Relaxed structures from a DFT study of these cases:
- the O-P pair (interstitial O and P on Al's site) in Al (Fm-3m); 108-site supercell
- interstitial O in Al (Fm-3m); 108-site supercell
- P on Al's site in Al (Fm-3m); 108-site supercell

They can include metastable forms, forms that only their symmetry keeps from distorting, and reference structures, such as a clean host or a free molecule. Many lattices were held, and may come from another functional. Learned potentials proposed many of the starting structures, and made any amorphous part.

A supercell with P in place of Al (107 Al and 1 P atoms), relaxed in r2SCAN:
108
Lattice="0 0 11.9621 11.9621 0 0 0 11.9621 0" pbc="T T T"
Al 3.997 0 0
Al 11.952 0 0
Al 1.994 1.991 0
Al 5.989 1.986 0.001
Al 9.961 1.986 0.001
Al 3.994 3.981 0
Al 7.975 3.977 0
Al 11.956 3.981 0
Al 1.994 5.981 0
Al 5.983 5.981 0
Al 9.966 5.981 0
Al 3.994 7.981 0
Al 7.975 7.985 0
Al 11.956 7.981 0
Al 1.994 9.971 0
Al 5.989 9.976 0.001
Al 9.961 9.976 0.001
Al 1.994 0 1.991
Al 5.991 0 1.983
Al 9.958 0 1.983
Al -0.001 1.99 1.99
Al 3.988 1.99 1.99
Al 7.975 1.984 1.983
Al 1.994 3.988 1.995
Al 5.985 3.987 1.99
Al 9.965 3.987 1.99
Al 0 5.981 1.995
Al 3.987 5.981 1.995
Al 7.975 5.981 1.991
Al 1.994 7.975 1.995
Al 5.985 7.975 1.99
Al 9.965 7.975 1.99
Al -0.001 9.972 1.99
Al 3.988 9.972 1.99
Al 7.975 9.978 1.983
Al 3.995 0 3.98
Al 7.975 0 3.974
Al 11.955 0 3.98
Al 1.994 1.994 3.989
Al 5.985 1.99 3.987
Al 9.965 1.99 3.987
Al 0.004 3.991 3.991
Al 3.983 3.991 3.991
Al 7.975 3.98 3.98
Al 1.994 5.981 3.994
Al 5.98 5.981 3.989
Al 9.969 5.981 3.989
Al 0.004 7.971 3.991
Al 3.983 7.971 3.991
Al 7.975 7.982 3.98
Al 1.994 9.968 3.989
Al 5.985 9.972 3.987
Al 9.965 9.972 3.987
Al 1.994 0 5.981
Al 5.984 0 5.981
Al 9.966 0 5.981
Al 0 1.994 5.981
Al 3.987 1.994 5.981
Al 7.975 1.991 5.981
Al 1.994 3.994 5.981
Al 5.98 3.987 5.981
Al 9.969 3.987 5.981
Al 0.006 5.981 5.981
Al 3.981 5.981 5.981
Al 7.975 5.981 5.981
Al 1.994 7.968 5.981
Al 5.98 7.975 5.981
Al 9.969 7.975 5.981
Al 0 9.968 5.981
Al 3.987 9.968 5.981
Al 7.975 9.971 5.981
Al 3.994 0 7.981
Al 7.975 0 7.983
Al 11.956 0 7.981
Al 1.994 1.995 7.975
Al 5.985 1.989 7.977
Al 9.964 1.989 7.977
Al 0.003 3.99 7.971
Al 3.984 3.99 7.971
Al 7.975 3.981 7.981
Al 1.994 5.981 7.968
Al 5.98 5.981 7.975
Al 9.969 5.981 7.975
Al 0.003 7.972 7.971
Al 3.984 7.972 7.971
Al 7.975 7.981 7.981
Al 1.994 9.967 7.975
Al 5.985 9.973 7.977
Al 9.964 9.973 7.977
Al 1.994 0 9.971
Al 5.989 0 9.977
Al 9.96 0 9.977
Al 3.989 1.99 9.972
Al 7.975 1.986 9.977
Al 11.96 1.99 9.972
Al 1.994 3.987 9.967
Al 5.985 3.986 9.972
Al 9.964 3.986 9.972
Al 0 5.981 9.967
Al 3.987 5.981 9.967
Al 7.975 5.981 9.971
Al 1.994 7.975 9.967
Al 5.985 7.977 9.972
Al 9.964 7.977 9.972
Al 3.989 9.973 9.972
Al 7.975 9.976 9.977
Al 11.96 9.973 9.972
P 7.975 0 11.922

A supercell with interstitial P (108 Al and 1 P atoms), relaxed in r2SCAN:
109
Lattice="0 0 11.9621 11.9621 0 0 0 11.9621 0" pbc="T T T"
Al 1.973 2.014 0.02
Al 6.001 2.014 0.02
Al 9.968 2.004 0.01
Al 7.985 3.998 0.012
Al 11.952 3.998 0.012
Al 1.983 5.981 0.01
Al 5.991 5.981 0.01
Al 9.968 5.981 0.011
Al 7.985 7.965 0.012
Al 11.952 7.965 0.012
Al 1.973 9.948 0.02
Al 6.001 9.948 0.02
Al 9.968 9.958 0.01
Al 8.022 0 0.05
Al 11.915 0 0.05
Al 3.987 4.034 0.05
Al 3.987 7.928 0.05
Al 3.987 0 0.358
Al 1.944 0 2.041
Al 6.031 0 2.041
Al 9.968 0 2.022
Al 3.987 2.044 2.041
Al 7.985 2.006 2.004
Al 11.952 2.006 2.004
Al 1.982 3.998 2.004
Al 5.993 3.998 2.004
Al 9.968 3.994 2
Al 3.987 5.981 2.022
Al 7.981 5.981 2
Al 11.956 5.981 2
Al 1.982 7.965 2.004
Al 5.993 7.965 2.004
Al 9.968 7.968 2
Al 3.987 9.918 2.041
Al 7.985 9.956 2.004
Al 11.952 9.956 2.004
Al 3.987 0 3.987
Al 8.003 0 3.987
Al 11.934 0 3.987
Al 1.983 2.004 3.987
Al 5.991 2.004 3.987
Al 9.968 2.005 3.987
Al 3.987 4.015 3.987
Al 7.981 3.994 3.987
Al 11.956 3.994 3.987
Al 1.982 5.981 3.987
Al 5.992 5.981 3.987
Al 9.968 5.981 3.987
Al 3.987 7.947 3.987
Al 7.981 7.968 3.987
Al 11.956 7.968 3.987
Al 1.983 9.958 3.987
Al 5.991 9.958 3.987
Al 9.968 9.957 3.987
Al 1.944 0 5.934
Al 6.031 0 5.934
Al 3.987 2.044 5.934
Al 3.987 9.918 5.934
Al 9.968 0 5.953
Al 7.985 2.006 5.971
Al 11.952 2.006 5.971
Al 1.982 3.998 5.971
Al 5.993 3.998 5.971
Al 9.968 3.994 5.975
Al 3.987 5.981 5.953
Al 7.981 5.981 5.975
Al 11.956 5.981 5.975
Al 1.982 7.965 5.971
Al 5.993 7.965 5.971
Al 9.968 7.968 5.975
Al 7.985 9.956 5.971
Al 11.952 9.956 5.971
Al 3.987 0 7.617
Al 8.022 0 7.925
Al 11.915 0 7.925
Al 3.987 4.034 7.925
Al 3.987 7.928 7.925
Al 1.973 2.014 7.954
Al 6.001 2.014 7.954
Al 9.968 2.004 7.964
Al 7.985 3.998 7.963
Al 11.952 3.998 7.963
Al 1.983 5.981 7.964
Al 5.991 5.981 7.964
Al 9.968 5.981 7.964
Al 7.985 7.965 7.963
Al 11.952 7.965 7.963
Al 1.973 9.948 7.954
Al 6.001 9.948 7.954
Al 9.968 9.958 7.964
Al 1.636 0 9.968
P 3.987 0 9.968
Al 6.339 0 9.968
Al 9.968 0 9.968
Al 8.022 2.044 9.968
Al 11.915 2.044 9.968
Al 3.987 2.351 9.968
Al 1.944 4.034 9.968
Al 6.031 4.034 9.968
Al 9.968 4.015 9.968
Al 3.987 5.981 9.968
Al 8.003 5.981 9.968
Al 11.934 5.981 9.968
Al 1.944 7.928 9.968
Al 6.031 7.928 9.968
Al 9.968 7.947 9.968
Al 3.987 9.611 9.968
Al 8.022 9.918 9.968
Al 11.915 9.918 9.968

A supercell with interstitial P (108 Al and 1 P atoms), relaxed in r2SCAN:
109
Lattice="0 0 11.9621 11.9621 0 0 0 11.9621 0" pbc="T T T"
Al 1.992 1.996 0.017
Al 8.001 4.009 0.022
Al 11.959 3.99 0.003
Al 6.003 6.008 0.022
Al 9.968 5.981 0.012
Al 11.94 7.948 0.022
Al 7.975 7.974 0.012
Al 9.942 9.947 0.022
Al 5.984 9.965 0.003
Al 3.989 11.96 0.017
Al 11.86 0.005 0.102
Al 6.083 1.989 0.102
Al 3.983 4.089 0.102
Al 1.999 9.867 0.102
Al 0.001 2.001 2.005
Al 3.99 1.996 1.996
Al 8.003 2.002 2.022
Al 1.986 3.986 2.005
Al 6.003 4.009 2.02
Al 9.968 4 1.994
Al 3.996 6.009 2.022
Al 7.984 5.99 2.003
Al 11.95 5.981 1.994
Al 1.985 7.947 2.022
Al 5.993 7.974 1.994
Al 9.959 7.965 2.003
Al 11.94 9.947 2.02
Al 3.995 9.97 2.005
Al 7.975 9.956 1.994
Al 1.991 11.96 1.996
Al 5.98 11.955 2.005
Al 9.941 11.953 2.022
Al 1.991 1.996 3.985
Al 5.98 2.001 3.976
Al 9.941 2.002 3.959
Al 3.995 3.986 3.976
Al 7.975 4 3.987
Al 11.94 4.009 3.961
Al 1.985 6.009 3.959
Al 5.993 5.981 3.987
Al 9.959 5.99 3.978
Al 3.996 7.947 3.959
Al 7.984 7.965 3.978
Al 11.95 7.974 3.987
Al 6.003 9.947 3.961
Al 1.986 9.97 3.976
Al 9.968 9.956 3.987
Al 0.001 11.955 3.976
Al 3.99 11.96 3.985
Al 8.003 11.953 3.959
Al 6.083 0.005 5.879
Al 11.86 1.989 5.879
Al 1.999 4.089 5.879
Al 3.983 9.867 5.879
Al 3.989 1.996 5.964
Al 7.986 2.001 5.982
Al 5.984 3.99 5.978
Al 9.942 4.009 5.959
Al 3.995 5.992 5.982
Al 7.975 5.981 5.969
Al 11.94 6.008 5.959
Al 6.003 7.948 5.959
Al 1.986 7.963 5.982
Al 9.968 7.974 5.969
Al 8.001 9.947 5.959
Al 11.959 9.965 5.978
Al 1.992 11.96 5.964
Al 9.957 11.955 5.982
Al 1.701 2.286 7.682
Al 4.28 11.67 7.682
Al 5.998 1.996 7.973
Al 9.966 1.996 7.972
Al 3.989 4.004 7.973
Al 7.986 3.986 7.967
Al 11.86 4.089 7.98
Al 1.991 5.983 7.972
Al 5.98 5.992 7.967
Al 9.941 6.009 7.966
Al 8.003 7.947 7.966
Al 0.001 7.963 7.967
Al 3.99 7.973 7.972
Al 6.083 9.867 7.98
Al 1.992 9.952 7.973
Al 9.957 9.97 7.967
Al 7.977 11.96 7.972
Al 11.946 11.96 7.973
P 2.991 0.997 8.972
Al 7.977 1.996 9.971
Al 11.946 1.996 9.97
Al 1.992 4.004 9.97
Al 9.957 3.986 9.976
Al 6.083 4.089 9.964
Al 0.001 5.992 9.976
Al 3.99 5.983 9.971
Al 8.003 6.009 9.977
Al 9.941 7.947 9.977
Al 1.991 7.973 9.971
Al 5.98 7.963 9.976
Al 11.86 9.867 9.964
Al 3.989 9.952 9.97
Al 7.986 9.97 9.976
Al 5.998 11.96 9.97
Al 9.966 11.96 9.971
Al 4.28 2.286 10.261
Al 1.701 11.67 10.261
Al 9.957 2.001 11.961
Al 1.986 5.992 11.961
Al 3.995 7.963 11.961
Al 7.986 11.955 11.961

A supercell with interstitial O and P in place of Al (107 Al, 1 O and 1 P atoms), relaxed in r2SCAN:
109
Lattice="0 0 11.9621 11.9621 0 0 0 11.9621 0" pbc="T T T"
Al 3.969 0.001 0.003
Al 1.994 1.975 0.003
Al 6.009 1.997 0.018
Al 9.962 1.992 0.001
Al 3.99 4.015 0.018
Al 7.982 4.002 0.008
Al 11.959 3.981 0.003
Al 1.99 5.984 0.008
Al 5.996 5.989 0.008
Al 9.968 5.972 0.006
Al 3.986 7.968 0.001
Al 7.965 7.974 0.006
Al 11.951 7.965 0.009
Al 5.975 9.966 0.003
Al 9.959 9.958 0.009
Al 7.978 11.958 0.008
Al 1.989 9.876 0.093
Al 11.87 11.958 0.093
Al 5.975 0 1.983
Al 0 1.992 2
Al 3.986 1.992 1.99
Al 7.979 2.002 2
Al 1.993 3.981 1.983
Al 5.996 4.002 2.004
Al 9.963 3.984 1.999
Al 3.996 5.985 2
Al 7.977 5.983 2.004
Al 11.955 5.971 1.994
Al 1.984 7.943 2.025
Al 5.977 7.969 1.999
Al 9.964 7.97 1.999
Al 3.985 9.969 2
Al 7.965 9.962 1.994
Al 11.952 9.958 2.007
Al 1.989 11.958 2.008
Al 9.937 11.952 2.025
Al 1.991 1.995 3.967
Al 5.992 1.996 3.969
Al 9.961 2.003 3.982
Al 3.99 3.998 3.969
Al 7.978 3.997 3.984
Al 11.953 4.002 3.98
Al 1.99 5.98 3.988
Al 5.99 5.985 3.984
Al 9.958 5.983 3.986
Al 3.996 7.967 3.982
Al 7.976 7.964 3.986
Al 11.956 7.973 3.998
Al 1.99 9.96 3.985
Al 5.996 9.96 3.98
Al 9.967 9.962 3.998
Al 3.988 11.96 3.967
Al 7.974 11.959 3.988
Al 11.954 11.959 3.985
Al 4.009 2.016 5.912
Al 1.991 11.96 5.949
Al 5.991 0.011 5.971
Al 9.978 0 5.988
Al 7.993 1.996 5.969
Al 11.942 1.998 5.952
Al 2.005 3.998 5.971
Al 6.001 4.008 5.961
Al 9.957 4.004 5.966
Al 3.99 5.999 5.969
Al 7.978 5.984 5.972
Al 11.954 5.989 5.967
Al 1.993 7.985 5.988
Al 5.997 7.963 5.966
Al 9.962 7.968 5.984
Al 3.992 9.949 5.952
Al 7.983 9.96 5.967
Al 11.958 9.964 5.985
Al 1.888 2.065 7.902
Al 4.059 11.857 7.902
Al 11.958 0.002 7.989
Al 6.051 2.017 7.952
Al 9.969 1.995 7.974
Al 7.993 3.999 7.973
Al 11.943 4.017 7.971
Al 4.01 4.057 7.952
Al 1.991 6.002 7.974
Al 5.993 5.999 7.973
Al 9.962 5.987 7.967
Al -0.001 7.969 7.977
Al 3.988 7.975 7.974
Al 7.981 7.968 7.967
Al 6.01 9.949 7.971
Al 1.995 9.964 7.989
Al 9.962 9.968 7.977
Al 7.995 11.96 7.974
O 3.184 1.19 8.778
Al 7.995 1.995 9.971
Al 11.957 1.976 9.965
Al 1.992 4.018 9.971
Al 5.992 3.998 9.958
Al 9.979 3.982 9.969
Al 3.989 6.002 9.971
Al 7.976 5.983 9.972
Al 11.955 5.984 9.973
Al 9.943 7.949 9.978
Al 1.99 7.966 9.972
Al 5.975 7.985 9.969
Al 11.886 9.892 9.971
Al 3.97 9.963 9.965
Al 7.978 9.961 9.973
Al 6.012 11.96 9.971
Al 9.959 11.958 9.972
Al 4.061 2.067 10.069
P 1.643 11.611 10.372

A supercell with interstitial O and P in place of Al (107 Al, 1 O and 1 P atoms), relaxed in r2SCAN:
109
Lattice="0 0 11.9621 11.9621 0 0 0 11.9621 0" pbc="T T T"
Al 7.982 0.001 0.006
Al 6.02 1.999 0.027
Al 9.974 1.991 0.005
Al 3.992 4.017 0.022
Al 7.988 3.997 0.012
Al 1.997 5.975 0.004
Al 5.989 5.989 0.015
Al 3.984 7.968 0.006
Al 7.98 7.969 0.001
Al 11.954 7.962 0.012
Al 1.988 9.941 0.025
Al 6 9.949 0.006
Al 9.962 9.96 0.015
Al 4.039 11.913 0.033
Al 11.93 11.961 0.024
P 2.26 1.808 0.068
Al 5.992 0.003 2
Al 4.009 1.998 1.997
Al 7.986 1.999 2.004
Al 11.958 1.999 1.983
Al 1.985 3.992 1.983
Al 5.991 3.995 2.002
Al 9.965 3.988 1.993
Al 0 5.984 1.993
Al 3.989 5.989 2.001
Al 7.982 5.988 2.001
Al 1.988 7.964 2.003
Al 5.979 7.971 1.999
Al 9.961 7.967 2.001
Al 3.983 9.96 2
Al 7.978 9.968 1.999
Al 11.954 9.957 2.003
Al 1.987 11.954 1.988
Al 9.957 11.958 2.003
Al 3.985 0.002 3.963
Al 11.959 0.001 3.98
Al 1.996 1.992 3.956
Al 5.991 1.991 3.983
Al 9.967 1.998 3.969
Al 3.985 3.991 3.977
Al 7.976 3.99 3.99
Al 11.946 4.004 3.98
Al 1.989 5.984 3.969
Al 5.985 5.981 3.994
Al 9.959 5.991 3.991
Al 3.995 7.962 3.981
Al 7.979 7.97 3.989
Al 11.961 7.974 3.99
Al 1.997 9.963 3.98
Al 5.995 9.954 3.979
Al 9.967 9.962 3.996
Al 7.988 11.953 3.982
Al 1.993 0.005 5.955
Al 9.959 0.002 5.978
Al 3.982 1.994 5.954
Al 7.98 1.993 5.977
Al 11.935 2.003 5.955
Al 1.984 4.014 5.955
Al 5.98 3.996 5.982
Al 9.951 4.001 5.967
Al 3.985 5.991 5.978
Al 7.975 5.986 5.979
Al 11.948 5.998 5.966
Al 1.994 7.972 5.977
Al 5.997 7.964 5.968
Al 9.964 7.974 5.979
Al 3.998 9.946 5.963
Al 7.985 9.952 5.968
Al 11.955 9.968 5.982
Al 6.002 11.95 5.963
Al 1.908 2.079 7.909
Al 4.053 11.896 7.916
Al 11.929 0 7.976
Al 6.007 1.996 7.979
Al 9.958 1.995 7.977
Al 3.985 4.02 7.979
Al 7.982 3.995 7.974
Al 11.931 4.018 7.959
Al 1.992 5.993 7.977
Al 5.989 5.993 7.972
Al 9.952 5.998 7.961
Al 3.989 7.965 7.972
Al 7.984 7.965 7.961
Al 11.955 7.968 7.975
Al 1.991 9.944 7.982
Al 6 9.949 7.971
Al 9.955 9.959 7.97
Al 7.986 11.96 7.971
O 2.976 1.012 9.033
Al 6.009 0.005 9.976
Al 7.987 1.996 9.971
Al 11.921 2 9.969
Al 1.985 4.027 9.969
Al 6.013 4.018 9.979
Al 9.957 3.995 9.965
Al 3.989 6.003 9.971
Al 7.985 5.995 9.972
Al 11.955 5.992 9.965
Al 1.991 7.963 9.972
Al 5.982 7.969 9.963
Al 9.954 7.964 9.973
Al 3.981 9.943 9.976
Al 11.931 9.934 9.977
Al 7.981 9.964 9.964
Al 9.944 11.958 9.969
Al 4.087 2.096 10.065
Al 1.885 11.877 10.071
Al 0.013 3.973 11.96
Al 9.982 5.969 11.96

A supercell with interstitial O and P in place of Al (107 Al, 1 O and 1 P atoms), relaxed in r2SCAN:
109
Lattice="0 0 11.9621 11.9621 0 0 0 11.9621 0" pbc="T T T"
Al 3.965 0.001 0.032
Al 7.982 0.002 0.008
Al 1.984 2.001 0.026
Al 6.002 1.997 0.024
Al 9.973 1.979 0.002
Al 3.988 4.005 0.022
Al 7.994 3.992 0.015
Al 11.957 3.98 0.006
Al 1.992 5.988 0.006
Al 5.993 5.993 0.01
Al 9.972 5.979 0.001
Al 3.979 7.974 0.005
Al 7.976 7.978 0.001
Al 11.947 7.973 0.015
Al 1.982 9.95 0.015
Al 5.984 9.967 0.004
Al 9.959 9.959 0.003
P 11.806 11.88 0.156
Al 1.983 0 1.995
Al 5.984 0.002 1.998
Al 3.988 1.992 2.002
Al 7.989 1.992 1.996
Al 11.96 1.979 1.989
Al 1.99 3.994 1.998
Al 5.991 4 2.004
Al 9.975 3.977 1.987
Al -0.001 5.979 1.991
Al 3.994 5.988 2.002
Al 7.981 5.984 2.001
Al 1.983 7.968 1.999
Al 5.98 7.973 1.995
Al 9.97 7.977 1.992
Al 3.984 9.967 1.995
Al 7.984 9.973 1.984
Al 11.959 9.959 2.003
Al 9.955 11.958 2.007
Al 11.954 0.002 3.98
Al 1.988 1.993 3.973
Al 5.985 1.994 3.98
Al 9.966 1.992 3.973
Al 3.988 3.996 3.986
Al 7.971 3.987 3.991
Al 11.947 3.992 3.968
Al 1.99 5.99 3.977
Al 5.98 5.979 3.992
Al 9.961 5.984 3.981
Al -0.001 7.978 3.986
Al 3.994 7.96 3.981
Al 7.981 7.972 3.982
Al 1.991 9.968 3.978
Al 5.993 9.952 3.974
Al 9.979 9.973 3.978
Al 3.981 11.958 3.966
Al 7.985 11.955 3.977
Al 9.964 0.002 5.978
Al 3.989 1.993 5.95
Al 7.982 1.994 5.977
Al 11.938 1.997 5.96
Al 1.988 4.012 5.956
Al 5.983 3.995 5.979
Al 9.959 4 5.971
Al 3.992 5.985 5.976
Al 7.97 5.979 5.982
Al 11.952 5.993 5.969
Al 1.997 7.971 5.981
Al 5.994 7.956 5.968
Al 9.967 7.973 5.982
Al 3.997 9.94 5.954
Al 7.988 9.952 5.969
Al 11.958 9.967 5.978
Al 1.991 11.96 5.954
Al 6.002 11.954 5.96
Al 1.92 2.071 7.896
Al 4.066 11.868 7.896
Al 11.93 0.001 7.997
Al 6.012 1.993 7.973
Al 9.96 1.992 7.974
Al 3.993 4.017 7.969
Al 7.977 3.996 7.974
Al 11.94 4.005 7.974
Al 1.995 5.992 7.97
Al 5.986 5.985 7.97
Al 9.96 5.988 7.968
Al 3.995 7.954 7.967
Al 7.981 7.96 7.968
Al 11.957 7.974 7.983
Al 1.994 9.94 7.977
Al 6.008 9.94 7.966
Al 9.967 9.967 7.978
Al 7.996 11.958 7.981
O 2.991 0.977 8.971
Al 9.967 0 9.98
Al 7.989 1.993 9.975
Al 11.936 2.001 9.978
Al 4.066 2.071 10.042
Al 1.996 4.021 9.966
Al 6.007 4.012 9.974
Al 9.964 3.994 9.972
Al 3.993 5.992 9.968
Al 7.985 5.99 9.972
Al 11.956 5.988 9.97
Al 1.991 7.959 9.971
Al 5.981 7.971 9.965
Al 9.963 7.968 9.979
Al 3.985 9.94 9.968
Al 11.947 9.95 9.98
Al 7.984 9.968 9.971
Al 6.008 11.96 9.971
Al 1.854 11.941 10.108
